Relaxed surfaces of CsAs2Ni12Zn9Cu (P4/mmm)

Miller indices refer to the conventional cell with roughly a = 3.8 Å, c = 23.4 Å. A slab's termination, or an adsorbate's site, needn't be the most stable one. Unless it was free, the lattice is the bulk crystal's, which may come from another functional.

A (001) slab (4 As, 2 Cs, 2 Cu, 24 Ni and 18 Zn atoms), relaxed in PBEsol:
50
Lattice="5.2925 0 0 0 5.2925 0 0 0 40.175" pbc="T T F"
Cs 0 0 8.431
As 2.646 0 10.544
As 0 2.646 10.544
Ni 1.324 1.324 11.902
Ni 3.969 1.324 11.902
Ni 1.324 3.969 11.902
Ni 3.969 3.969 11.902
Zn 0 0 13.564
Zn 2.646 0 13.62
Zn 0 2.646 13.62
Zn 2.646 2.646 13.563
Ni 1.323 1.323 15.218
Ni 3.97 1.323 15.218
Ni 1.323 3.97 15.218
Ni 3.97 3.97 15.218
Zn 0 0 16.857
Zn 2.646 0 16.864
Zn 0 2.646 16.864
Zn 2.646 2.646 16.856
Ni 1.323 1.323 18.477
Ni 3.969 1.323 18.477
Ni 1.323 3.969 18.477
Ni 3.969 3.969 18.477
Zn 0 0 20.087
Cu 2.646 0 20.087
Cu 0 2.646 20.087
Zn 2.646 2.646 20.088
Ni 1.323 1.323 21.698
Ni 3.969 1.323 21.698
Ni 1.323 3.969 21.698
Ni 3.969 3.969 21.698
Zn 0 0 23.319
Zn 2.646 0 23.311
Zn 0 2.646 23.311
Zn 2.646 2.646 23.318
Ni 1.323 1.323 24.957
Ni 3.969 1.323 24.957
Ni 1.323 3.969 24.957
Ni 3.969 3.969 24.957
Zn 0 0 26.611
Zn 2.646 0 26.555
Zn 0 2.646 26.555
Zn 2.646 2.646 26.611
Ni 1.322 1.322 28.273
Ni 3.97 1.322 28.273
Ni 1.322 3.97 28.273
Ni 3.97 3.97 28.273
As 2.646 0 29.631
As 0 2.646 29.631
Cs 2.646 2.646 31.744

A (101) slab (6 As, 3 Cs, 3 Cu, 36 Ni and 27 Zn atoms), relaxed in PBEsol with the first 31 atoms held:
75
Lattice="3.7424 0 0 0 24.0874 0 0 0 28.3732" pbc="T T F"
Zn 0 14.362 12.021
Ni 0 2.802 12.097
Ni 1.871 15.978 12.275
Zn 1.871 4.498 12.363
Zn 0 17.611 12.531
Ni 0 6.075 12.611
Ni 1.871 19.25 12.789
Zn 1.871 7.699 12.867
Ni 0 9.29 13.117
Cu 1.871 10.881 13.367
Cs 0 22.925 13.367
Ni 0 12.472 13.617
Ni 1.871 2.511 13.945
Zn 1.871 14.063 13.868
Ni 0 15.687 14.123
Zn 0 4.151 14.203
Zn 1.871 17.264 14.371
Ni 1.871 5.784 14.46
Ni 0 18.96 14.638
Zn 0 7.4 14.714
As 1.871 20.293 14.848
Ni 1.871 8.999 14.965
Zn 0 10.59 15.216
Ni 1.871 12.181 15.466
As 1.871 0.887 15.584
Zn 0 13.781 15.717
Ni 0 2.221 15.794
Ni 1.871 15.396 15.972
Zn 1.871 3.916 16.06
Zn 0 17.029 16.228
Ni 0 5.493 16.308
As 1.871 2.647 7.871
Ni 0 3.617 8.549
Zn 1.871 5.247 8.519
Ni 0 6.698 9.067
Zn 1.871 8.336 9.059
Cs 0 23.917 9.227
Ni 0 9.858 9.553
Cu 1.871 11.459 9.696
Ni 0 13.029 10.042
Zn 1.871 14.652 10.066
Ni 1.871 3.128 10.211
Zn 0 4.775 10.576
Ni 0 16.23 10.553
Zn 1.871 17.834 10.553
Ni 1.871 6.406 10.732
As 1.871 20.618 10.814
Zn 0 7.994 11.059
Ni 0 19.449 11.066
Ni 1.871 9.576 11.242
Zn 0 11.169 11.562
Ni 1.871 12.781 11.742
As 1.871 1.503 11.839
Zn 1.871 7.107 16.531
Ni 1.871 18.692 16.531
Ni 0 8.694 16.829
Cu 1.871 10.298 17.039
Ni 0 11.889 17.332
Cs 0 22.268 17.4
Ni 1.871 2.125 17.493
Zn 1.871 13.469 17.528
Ni 0 15.038 17.818
Zn 0 3.617 18.01
Zn 1.871 16.606 17.994
Ni 1.871 5.236 18.054
Ni 0 18.283 18.383
Zn 0 6.802 18.496
Ni 1.871 8.418 18.524
As 1.871 19.58 18.709
Zn 0 9.998 18.928
Ni 1.871 11.621 19.038
Zn 0 13.145 19.521
Ni 1.871 14.755 19.557
Zn 0 16.229 20.038
Ni 1.871 17.731 20.002

A (113) slab (10 As, 5 Cs, 5 Cu, 60 Ni and 45 Zn atoms), relaxed in PBEsol with the first 46 atoms held:
125
Lattice="5.2925 0 0 2.6462 25.0843 0 0 0 28.7684" pbc="T T F"
As 2.646 0.573 12.258
Zn 2.646 17.416 12.298
Zn 5.292 17.469 12.316
Ni 1.323 5.415 12.479
Ni 3.969 5.415 12.479
Zn 2.646 10.448 12.763
Cu 5.292 10.448 12.763
Ni 3.969 15.482 13.048
Ni 6.616 15.482 13.048
Zn 5.292 3.428 13.21
Zn 2.646 3.481 13.228
As 2.646 20.324 13.268
Ni 1.323 8.502 13.509
Ni 3.969 8.502 13.509
Zn 2.646 13.512 13.785
Zn 5.292 13.504 13.782
Ni 1.323 1.434 13.94
Ni 3.969 1.434 13.94
Cs 5.292 22.572 14.018
Ni 3.969 18.625 14.096
Ni 6.616 18.625 14.096
Zn 5.292 6.547 14.251
Zn 2.646 6.556 14.254
Ni 1.323 11.557 14.528
Ni 3.969 11.557 14.528
Zn 2.646 16.632 14.826
Zn 5.292 16.578 14.808
As 2.646 24.82 14.768
Ni 1.323 4.577 14.989
Ni 3.969 4.577 14.989
Cu 2.646 9.611 15.273
Zn 5.292 9.611 15.273
Ni 3.969 14.645 15.558
Ni 6.616 14.645 15.558
Zn 2.646 2.59 15.721
Zn 5.292 2.644 15.739
As 5.292 19.487 15.779
Ni 1.323 7.665 16.019
Ni 3.969 7.665 16.019
Zn 2.646 12.666 16.293
Zn 5.292 12.675 16.295
Ni 1.323 0.597 16.45
Ni 3.969 0.597 16.45
Cs 2.646 21.734 16.528
Ni 3.969 17.787 16.606
Ni 6.616 17.787 16.606
As 2.646 21.6 8.077
Cs 5.292 24.311 8.139
Zn 2.646 5.199 8.248
Zn 5.292 5.147 8.255
Ni 1.32 10.148 8.706
Ni 3.972 10.148 8.706
Zn 2.646 15.185 8.806
Zn 5.292 15.162 8.813
Ni 1.351 3.281 9.023
Ni 3.942 3.281 9.023
Zn 5.292 8.149 9.076
Zn 2.646 8.161 9.097
Ni 3.926 20.25 9.252
Ni 6.659 20.25 9.252
As 5.292 1.529 9.566
Ni 3.949 13.275 9.56
Ni 6.636 13.275 9.56
Zn 5.292 18.179 9.642
Zn 2.646 18.231 9.709
Ni 1.327 6.276 9.972
Ni 3.966 6.276 9.972
Cu 2.646 11.352 10.286
Zn 5.292 11.368 10.282
Ni 3.972 16.332 10.524
Ni 6.613 16.332 10.524
Zn 2.646 4.279 10.777
Zn 5.292 4.337 10.769
As 5.292 21.189 10.76
Ni 1.315 9.331 10.961
Ni 3.977 9.331 10.961
Zn 2.646 14.356 11.305
Zn 5.292 14.357 11.302
Cs 2.646 23.498 11.306
Ni 1.312 2.233 11.396
Ni 3.98 2.233 11.396
Ni 3.98 19.429 11.603
Ni 6.605 19.429 11.603
Zn 2.646 7.404 11.732
Zn 5.292 7.407 11.735
Ni 1.325 12.407 12.048
Ni 3.968 12.407 12.048
Zn 2.646 5.693 16.763
Zn 5.292 5.705 16.759
Ni 1.321 10.739 17.03
Ni 3.971 10.739 17.03
Zn 2.646 15.695 17.308
Zn 5.292 15.732 17.294
As 5.292 23.93 17.303
Ni 1.321 3.763 17.526
Ni 3.972 3.763 17.526
Zn 2.646 8.79 17.73
Cu 5.292 8.787 17.738
Ni 3.969 13.771 18.097
Ni 6.616 13.771 18.097
Zn 5.292 1.727 18.259
Zn 2.646 1.779 18.292
As 2.646 18.573 18.385
Ni 1.319 6.851 18.484
Ni 3.973 6.851 18.484
Ni 3.943 24.846 18.844
Ni 6.642 24.846 18.844
Zn 2.646 11.74 18.868
Zn 5.292 11.73 18.881
Ni 4.022 16.864 18.981
Ni 6.563 16.864 18.981
Zn 2.646 5.038 19.435
Zn 5.292 5.037 19.408
Ni 1.332 9.797 19.483
Ni 3.961 9.797 19.483
Ni 1.304 3.055 19.806
Ni 3.988 3.055 19.806
Cs 5.292 20.745 19.841
Zn 5.292 15.015 19.944
Zn 2.646 15.068 19.925
As 2.646 23.405 19.88
Cu 2.646 7.876 20.2
Zn 5.292 7.915 20.225
Ni 3.955 13.064 20.379
Ni 6.63 13.064 20.379

A (100) slab (6 As, 3 Cs, 3 Cu, 36 Ni and 27 Zn atoms), relaxed in PBEsol with the first 25 atoms held:
75
Lattice="3.7424 0 0 0 23.795 0 0 0 25.7359" pbc="T T F"
As 1.871 2.37 11.932
Ni 0 3.719 11.932
Zn 1.871 5.436 11.932
Ni 0 7.032 11.932
Zn 1.871 8.677 11.932
Ni 0 10.287 11.932
Cu 1.871 11.897 11.932
Ni 0 13.508 11.932
Zn 1.871 15.118 11.932
Ni 0 16.763 11.932
Zn 1.871 18.359 11.932
Ni 0 20.076 11.932
As 1.871 21.425 11.932
Cs 0 0 13.804
Ni 1.871 3.719 13.804
Zn 0 5.379 13.804
Ni 1.871 7.032 13.804
Zn 0 8.668 13.804
Ni 1.871 10.287 13.804
Zn 0 11.897 13.804
Ni 1.871 13.508 13.804
Zn 0 15.127 13.804
Ni 1.871 16.763 13.804
Zn 0 18.416 13.804
Ni 1.871 20.076 13.804
As 1.871 2.878 7.817
As 1.871 20.917 7.817
Zn 1.871 5.538 8.055
Zn 1.871 8.707 8.076
Zn 1.871 15.088 8.076
Zn 1.871 18.257 8.055
Cu 1.871 11.897 8.213
Ni 0 3.916 8.347
Ni 0 7.081 8.344
Ni 0 10.294 8.322
Ni 0 13.501 8.322
Ni 0 16.714 8.344
Ni 0 19.878 8.347
Cs 0 0 9.346
Ni 1.871 7.065 10.027
Ni 1.871 10.279 10.034
Ni 1.871 13.516 10.034
Ni 1.871 16.73 10.027
Ni 1.871 3.707 10.057
Zn 0 5.42 10.131
Zn 0 8.685 10.099
Zn 0 11.897 10.106
Zn 0 15.11 10.099
Zn 0 18.375 10.131
Ni 1.871 20.088 10.057
Zn 1.871 5.492 15.605
Zn 1.871 8.68 15.644
Zn 1.871 15.115 15.644
Zn 1.871 18.303 15.605
Ni 0 3.739 15.697
Ni 0 7.075 15.685
Ni 0 10.281 15.693
Cu 1.871 11.897 15.651
Ni 0 13.514 15.693
Ni 0 16.72 15.685
Ni 0 20.056 15.697
As 1.871 2.394 15.772
As 1.871 21.401 15.772
Ni 1.871 4.003 17.372
Ni 1.871 7.065 17.434
Ni 1.871 10.276 17.416
Ni 1.871 13.519 17.416
Ni 1.871 16.73 17.434
Ni 1.871 19.792 17.372
Zn 0 8.683 17.647
Zn 0 11.897 17.564
Zn 0 15.112 17.647
Cs 0 0 17.743
Zn 0 5.504 17.658
Zn 0 18.291 17.658

A (102) slab (6 As, 3 Cs, 3 Cu, 36 Ni and 27 Zn atoms), relaxed in PBEsol with the first 34 atoms held:
75
Lattice="3.7424 0 0 0 24.9443 0 0 0 29.6976" pbc="T T F"
Cu 1.871 10.788 12.429
Zn 0 17.567 12.6
Ni 1.871 5.585 12.754
Ni 0 12.324 12.912
As 1.871 0.576 13.14
Ni 1.871 19.151 13.098
Zn 0 7.146 13.245
Zn 1.871 13.86 13.395
Ni 0 1.864 13.545
Ni 1.871 8.69 13.731
Ni 0 15.429 13.889
Zn 1.871 3.501 14.06
Zn 0 10.226 14.214
Cs 0 22.699 14.214
Zn 1.871 16.952 14.368
Ni 0 5.024 14.539
Ni 1.871 11.762 14.697
Ni 0 18.589 14.883
Zn 1.871 6.592 15.032
Zn 0 13.307 15.183
Ni 1.871 1.302 15.33
As 1.871 19.877 15.288
Ni 0 8.129 15.516
Ni 1.871 14.867 15.674
Zn 0 2.886 15.828
Cu 1.871 9.665 15.999
Zn 0 16.444 16.17
Ni 1.871 4.463 16.324
Ni 0 11.201 16.482
Ni 1.871 18.028 16.668
As 1.871 24.397 16.71
Zn 0 6.023 16.815
Zn 1.871 12.737 16.965
Ni 0 0.741 17.115
Ni 1.871 3.88 8.421
Zn 0 5.366 8.607
Ni 1.871 6.75 9.304
As 1.871 1.854 9.415
Zn 0 8.335 9.575
Ni 0 3.085 9.934
Ni 1.871 9.766 10.271
Cs 0 23.966 10.41
Zn 1.871 4.687 10.575
Zn 0 11.36 10.619
Ni 0 6.211 10.98
Ni 1.871 12.86 11.239
Zn 1.871 7.722 11.501
Zn 0 14.456 11.521
As 1.871 20.939 11.559
Ni 1.871 2.408 11.706
Ni 0 19.816 11.742
Ni 0 9.258 11.925
Ni 1.871 15.92 12.212
Zn 0 3.997 12.253
Ni 1.871 7.539 17.32
Ni 0 14.274 17.467
Zn 1.871 2.352 17.722
Zn 0 9.102 17.74
Zn 1.871 15.772 17.887
Ni 0 3.944 17.991
Cs 0 21.476 18.036
Ni 1.871 10.625 18.293
Ni 0 17.395 18.475
Zn 1.871 5.441 18.703
Zn 0 12.15 18.702
As 1.871 18.641 18.936
Ni 0 7.034 18.97
Ni 1.871 13.693 19.252
Cu 1.871 8.532 19.541
Zn 0 15.242 19.798
Ni 0 10.086 19.927
Ni 1.871 16.668 20.073
Zn 1.871 11.474 20.647
Ni 0 13.058 20.879
Zn 1.871 14.506 21.495

A (113) slab (10 As, 5 Cs, 5 Cu, 60 Ni and 45 Zn atoms), relaxed in PBEsol with the first 43 atoms held:
125
Lattice="5.2925 0 0 2.6462 25.0843 0 0 0 28.6465" pbc="T T F"
Ni 1.323 10.72 12.18
Ni 3.969 10.72 12.18
As 5.292 23.982 12.421
Zn 2.646 15.741 12.461
Zn 5.292 15.794 12.479
Ni 1.323 3.74 12.641
Ni 3.969 3.74 12.641
Zn 2.646 8.773 12.926
Cu 5.292 8.773 12.926
Ni 3.969 13.807 13.21
Ni 6.616 13.807 13.21
Zn 2.646 1.806 13.391
Zn 5.292 1.753 13.373
As 2.646 18.649 13.431
Ni 1.323 6.827 13.671
Ni 3.969 6.827 13.671
Zn 2.646 11.837 13.948
Zn 5.292 11.829 13.945
Ni 3.969 24.844 14.103
Ni 6.616 24.844 14.103
Cs 5.292 20.897 14.181
Ni 3.969 16.95 14.259
Ni 6.616 16.95 14.259
Zn 2.646 4.881 14.417
Zn 5.292 4.872 14.414
Ni 1.323 9.882 14.691
Ni 3.969 9.882 14.691
As 2.646 23.145 14.931
Zn 5.292 14.903 14.971
Zn 2.646 14.957 14.989
Ni 1.323 2.902 15.151
Ni 3.969 2.902 15.151
Cu 2.646 7.936 15.436
Zn 5.292 7.936 15.436
Ni 3.969 12.97 15.721
Ni 6.616 12.97 15.721
Zn 2.646 0.915 15.883
Zn 5.292 0.969 15.901
As 5.292 17.812 15.941
Ni 1.323 5.99 16.182
Ni 3.969 5.99 16.182
Zn 2.646 10.991 16.455
Zn 5.292 11 16.458
As 2.646 20.034 8.261
Cs 5.292 22.736 8.286
Zn 2.646 3.523 8.408
Zn 5.292 3.471 8.414
Ni 3.944 15.328 8.415
Ni 6.641 15.328 8.415
Zn 2.646 13.338 8.834
Zn 5.292 13.357 8.828
Ni 1.32 8.455 8.858
Ni 3.972 8.455 8.858
Ni 1.352 1.608 9.185
Ni 3.941 1.608 9.185
Zn 2.646 6.474 9.247
Zn 5.292 6.461 9.225
Ni 3.939 18.649 9.38
Ni 6.646 18.649 9.38
Ni 1.327 11.512 9.725
Ni 3.965 11.512 9.725
As 2.646 24.945 9.733
Zn 5.292 16.627 9.903
Zn 2.646 16.679 9.965
Ni 1.326 4.598 10.134
Ni 3.966 4.598 10.134
Cu 2.646 9.622 10.456
Zn 5.292 9.622 10.461
Ni 3.97 14.637 10.69
Ni 6.615 14.637 10.69
Zn 2.646 2.603 10.939
Zn 5.292 2.661 10.932
As 5.292 19.561 10.917
Ni 1.318 7.622 11.125
Ni 3.975 7.622 11.125
Zn 2.646 12.678 11.432
Zn 5.292 12.685 11.43
Cs 2.646 21.834 11.482
Ni 1.314 0.56 11.561
Ni 3.979 0.56 11.561
Ni 4.002 17.796 11.787
Ni 6.583 17.796 11.787
Zn 2.646 5.714 11.899
Zn 5.292 5.718 11.903
Ni 4.002 23.994 16.575
Ni 6.583 23.994 16.575
Ni 3.963 16.139 16.804
Ni 6.622 16.139 16.804
Zn 2.646 4.019 16.924
Zn 5.292 4.03 16.922
Cs 2.646 19.956 16.88
Ni 1.327 9.107 17.242
Ni 3.966 9.107 17.242
Zn 2.646 14.028 17.436
Zn 5.292 14.084 17.429
As 5.292 22.236 17.459
Ni 1.321 2.089 17.686
Ni 3.971 2.089 17.686
Zn 2.646 7.123 17.875
Cu 5.292 7.123 17.883
Ni 1.322 12.074 18.238
Ni 3.971 12.074 18.238
Zn 5.292 0.039 18.387
Zn 2.646 0.093 18.448
Ni 1.32 5.18 18.645
Ni 3.972 5.18 18.645
As 2.646 16.831 18.632
Ni 3.939 23.162 18.99
Ni 6.646 23.162 18.99
Zn 5.292 10.184 19.13
Zn 2.646 10.204 19.155
Ni 3.996 15.08 19.18
Ni 6.589 15.08 19.18
Zn 2.646 3.358 19.59
Zn 5.292 3.367 19.569
Ni 1.333 8.195 19.591
Ni 3.959 8.195 19.591
Zn 2.646 13.212 19.949
Ni 1.296 1.373 19.953
Ni 3.997 1.373 19.953
Zn 5.292 13.163 19.956
Cs 5.292 19.042 20.065
As 2.646 21.759 20.086
Cu 2.646 6.273 20.327
Zn 5.292 6.307 20.354

A (112) slab (8 As, 4 Cs, 4 Cu, 48 Ni and 36 Zn atoms), relaxed in PBEsol with the first 41 atoms held:
100
Lattice="5.2925 0 0 0 24.3764 0 0 0 27.8924" pbc="T T F"
Zn 0 17.347 11.941
Zn 2.646 17.402 11.953
Ni 1.323 12.324 12.179
Ni 3.969 12.324 12.179
Zn 0 7.312 12.42
Zn 2.646 7.321 12.422
Ni 1.323 2.194 12.637
Ni 3.969 2.194 12.637
As 0 20.34 12.606
Ni 1.323 15.501 12.886
Ni 3.969 15.501 12.886
Zn 0 10.465 13.121
Cu 2.646 10.465 13.121
Cs 2.646 22.653 13.121
Ni 1.323 5.428 13.356
Ni 3.969 5.428 13.356
As 0 0.589 13.635
Ni 1.323 18.735 13.605
Ni 3.969 18.735 13.605
Zn 0 13.617 13.822
Zn 2.646 13.609 13.82
Ni 1.323 8.606 14.063
Ni 3.969 8.606 14.063
Zn 2.646 3.527 14.289
Zn 0 3.582 14.301
Zn 0 16.827 14.536
Zn 2.646 16.772 14.524
Ni 1.323 11.749 14.762
Ni 3.969 11.749 14.762
Zn 0 6.746 15.005
Zn 2.646 6.738 15.003
Ni 1.323 1.62 15.22
Ni 3.969 1.62 15.22
As 2.646 19.765 15.19
Ni 1.323 14.926 15.469
Ni 3.969 14.926 15.469
Cu 0 9.89 15.704
Zn 2.646 9.89 15.704
Cs 0 22.078 15.704
Ni 1.323 4.854 15.939
Ni 3.969 4.854 15.939
Ni 1.343 6.466 8.394
Ni 3.95 6.466 8.394
Zn 0 4.581 9.025
Ni 1.322 9.831 9.047
Ni 3.97 9.831 9.047
Zn 2.646 4.529 9.053
Zn 0 7.946 9.74
Ni 1.322 12.763 9.714
Ni 3.97 12.763 9.714
Cs 0 23.265 9.734
Zn 2.646 7.949 9.755
As 2.646 20.613 9.979
Ni 1.272 2.854 10.184
Ni 4.021 2.854 10.184
Ni 1.341 16.054 10.463
Ni 3.952 16.054 10.463
Cu 0 11.009 10.615
Zn 2.646 11.005 10.618
Ni 1.322 6.021 10.745
Ni 3.971 6.021 10.745
As 2.646 1.217 10.955
Zn 0 14.185 11.148
Ni 1.335 19.274 11.125
Ni 3.958 19.274 11.125
Zn 2.646 14.174 11.159
Ni 1.32 9.142 11.49
Ni 3.972 9.142 11.49
Zn 0 4.159 11.742
Zn 2.646 4.195 11.726
Ni 1.316 18.189 16.22
Ni 3.976 18.189 16.22
As 2.646 24.344 16.247
Zn 0 13.044 16.382
Zn 2.646 13.044 16.385
Ni 1.317 8.011 16.664
Ni 3.975 8.011 16.664
Zn 0 3.045 16.96
Zn 2.646 3.106 17.01
Zn 0 16.157 17.067
Zn 2.646 16.213 17.058
Ni 1.307 11.188 17.353
Ni 3.985 11.188 17.353
Zn 0 6.159 17.545
Zn 2.646 6.179 17.547
Ni 1.285 1.091 17.633
Ni 4.008 1.091 17.633
As 0 19.091 17.947
Ni 1.327 14.298 18.077
Ni 3.965 14.298 18.077
Zn 0 9.332 18.226
Cu 2.646 9.346 18.206
Ni 1.346 17.408 18.685
Ni 3.947 17.408 18.685
Zn 2.646 12.407 18.95
As 0 24.189 18.877
Zn 0 12.449 18.966
Cs 2.646 21.477 19.021
Zn 0 15.632 19.65
Zn 2.646 15.591 19.662

A (112) slab (8 As, 4 Cs, 4 Cu, 48 Ni and 36 Zn atoms), relaxed in PBEsol with the first 37 atoms held:
100
Lattice="5.2925 0 0 0 24.3764 0 0 0 26.4717" pbc="T T F"
Ni 1.323 12.324 11.472
Ni 3.969 12.324 11.472
Zn 0 7.312 11.713
Zn 2.646 7.321 11.715
Ni 1.323 2.194 11.93
Ni 3.969 2.194 11.93
As 0 20.34 11.9
Ni 1.323 15.501 12.179
Ni 3.969 15.501 12.179
Zn 0 10.465 12.414
Cu 2.646 10.465 12.414
Cs 2.646 22.653 12.414
Ni 1.323 5.428 12.65
Ni 3.969 5.428 12.65
As 0 0.589 12.929
Ni 1.323 18.735 12.898
Ni 3.969 18.735 12.898
Zn 0 13.617 13.115
Zn 2.646 13.609 13.114
Ni 1.323 8.606 13.356
Ni 3.969 8.606 13.356
Zn 2.646 3.527 13.582
Zn 0 3.582 13.594
Zn 0 16.827 13.829
Zn 2.646 16.772 13.817
Ni 1.323 11.749 14.055
Ni 3.969 11.749 14.055
Zn 0 6.746 14.298
Zn 2.646 6.738 14.296
Ni 1.323 1.62 14.513
Ni 3.969 1.62 14.513
As 2.646 19.765 14.483
Ni 1.323 14.926 14.762
Ni 3.969 14.926 14.762
Cu 0 9.89 14.997
Zn 2.646 9.89 14.997
Cs 0 22.078 14.997
Ni 1.327 9.686 8.406
Ni 3.966 9.686 8.406
Zn 0 4.748 8.469
Zn 2.646 4.7 8.483
Zn 2.646 17.828 8.613
As 2.646 20.29 8.706
Zn 0 17.976 8.755
Zn 2.646 7.749 8.961
Zn 0 7.762 8.981
Cs 0 22.988 8.974
Ni 1.324 12.838 9.054
Ni 3.968 12.838 9.054
Ni 1.298 2.925 9.45
Ni 3.995 2.925 9.45
Ni 1.312 16.108 9.645
Ni 3.98 16.108 9.645
Cu 0 11.019 9.877
Zn 2.646 11.02 9.883
Ni 1.32 6.013 10.072
Ni 3.972 6.013 10.072
As 2.646 1.253 10.21
Ni 1.344 19.343 10.346
Ni 3.949 19.343 10.346
Zn 0 14.228 10.48
Zn 2.646 14.251 10.468
Ni 1.324 9.114 10.741
Ni 3.969 9.114 10.741
Zn 0 4.128 11.07
Zn 2.646 4.179 11.064
Zn 0 17.366 11.265
Zn 2.646 17.418 11.257
Ni 1.321 4.893 15.26
Ni 3.971 4.893 15.26
Ni 1.333 18.157 15.491
Ni 3.959 18.157 15.491
As 2.646 24.354 15.554
Zn 0 13.028 15.667
Zn 2.646 13.024 15.662
Ni 1.326 8.037 15.923
Ni 3.967 8.037 15.923
Zn 0 2.936 16.181
Zn 2.646 2.994 16.211
Zn 2.646 16.112 16.431
Zn 0 16.095 16.497
Ni 1.313 11.179 16.65
Ni 3.98 11.179 16.65
Ni 1.299 1.057 16.991
Ni 3.993 1.057 16.991
Zn 0 6.331 17.017
Zn 2.646 6.329 17.045
As 0 19.143 17.174
Ni 1.336 14.232 17.31
Ni 3.957 14.232 17.31
Zn 0 9.319 17.51
Cu 2.646 9.322 17.503
Ni 1.301 4.393 17.602
Ni 3.991 4.393 17.602
Ni 1.398 17.514 17.862
Ni 3.895 17.514 17.862
As 0 24.11 18.173
Zn 0 12.443 18.27
Zn 2.646 12.398 18.266
Cs 2.646 21.524 18.35

A (111) slab (8 As, 4 Cs, 4 Cu, 48 Ni and 36 Zn atoms), relaxed in PBEsol with the first 36 atoms held:
100
Lattice="5.2925 0 0 2.6462 23.9416 0 0 0 26.6243" pbc="T T F"
As 5.292 1.478 11.344
Ni 3.969 15.929 11.62
Ni 6.616 15.929 11.62
Zn 2.646 4.469 11.676
Zn 5.292 4.525 11.683
Zn 2.646 7.737 12.04
Zn 5.292 7.746 12.041
Ni 3.969 19.221 11.986
Ni 6.616 19.221 11.986
Zn 2.646 10.947 12.397
Cu 5.292 10.947 12.397
Ni 1.323 2.673 12.808
Ni 3.969 2.673 12.808
Zn 5.292 14.148 12.753
Zn 2.646 14.157 12.754
Zn 2.646 17.425 13.117
Zn 5.292 17.369 13.111
Ni 1.323 5.966 13.174
Ni 3.969 5.966 13.174
Ni 1.323 9.201 13.534
Ni 3.969 9.201 13.534
As 5.292 20.417 13.45
Cs 2.646 22.772 13.712
Ni 3.969 12.401 13.89
Ni 6.616 12.401 13.89
As 2.646 1.185 13.974
Ni 3.969 15.636 14.25
Ni 6.616 15.636 14.25
Zn 2.646 4.232 14.313
Zn 5.292 4.176 14.307
Ni 3.969 18.929 14.616
Ni 6.616 18.929 14.616
Zn 5.292 7.445 14.67
Zn 2.646 7.454 14.671
Cu 2.646 10.655 15.027
Zn 5.292 10.655 15.027
Cs 5.292 0.175 7.702
As 5.292 20.784 8.184
As 2.646 2.699 8.295
Ni 1.327 9.785 8.504
Ni 3.965 9.785 8.504
Ni 3.972 12.883 8.795
Ni 6.613 12.883 8.795
Zn 2.646 5 9.014
Zn 5.292 4.728 9.138
Ni 3.993 16.236 9.144
Ni 6.592 16.236 9.144
Zn 2.646 7.895 9.249
Zn 5.292 7.906 9.237
Ni 4.001 19.519 9.438
Ni 6.584 19.519 9.438
Cu 2.646 11.223 9.869
Zn 5.292 11.221 9.877
Zn 2.646 14.462 10.033
Zn 5.292 14.449 10.054
Ni 1.35 2.943 10.2
Ni 3.943 2.943 10.2
Zn 2.646 17.694 10.444
Ni 1.312 6.288 10.541
Ni 3.981 6.288 10.541
Zn 5.292 17.749 10.472
As 2.646 20.738 10.756
Cs 5.292 23.159 10.839
Ni 1.324 9.404 10.882
Ni 3.969 9.404 10.882
Ni 3.963 12.734 11.283
Ni 6.622 12.734 11.283
Ni 1.311 2.331 15.418
Ni 3.981 2.331 15.418
Zn 2.646 13.859 15.364
Zn 5.292 13.859 15.367
Zn 2.646 17.02 15.709
Zn 5.292 17.072 15.695
Ni 1.316 5.749 15.821
Ni 3.976 5.749 15.821
Ni 1.323 8.906 16.148
Ni 3.969 8.906 16.148
As 2.646 20.005 16.232
Ni 3.955 12.114 16.532
Ni 6.63 12.114 16.532
As 5.292 0.851 16.73
Zn 2.646 3.943 16.873
Ni 3.973 15.284 16.918
Ni 6.612 15.284 16.918
Zn 5.292 3.941 16.954
Ni 3.992 18.433 17.181
Ni 6.593 18.433 17.181
Zn 2.646 7.332 17.438
Cs 5.292 22.24 17.362
Zn 5.292 7.341 17.468
Zn 2.646 10.353 17.588
Cu 5.292 10.359 17.574
Ni 1.404 2.199 17.866
Ni 3.889 2.199 17.866
Zn 2.646 13.538 17.997
Zn 5.292 13.5 17.988
Ni 1.339 5.46 18.213
Ni 3.954 5.46 18.213
Zn 2.646 16.779 18.339
Zn 5.292 16.741 18.355
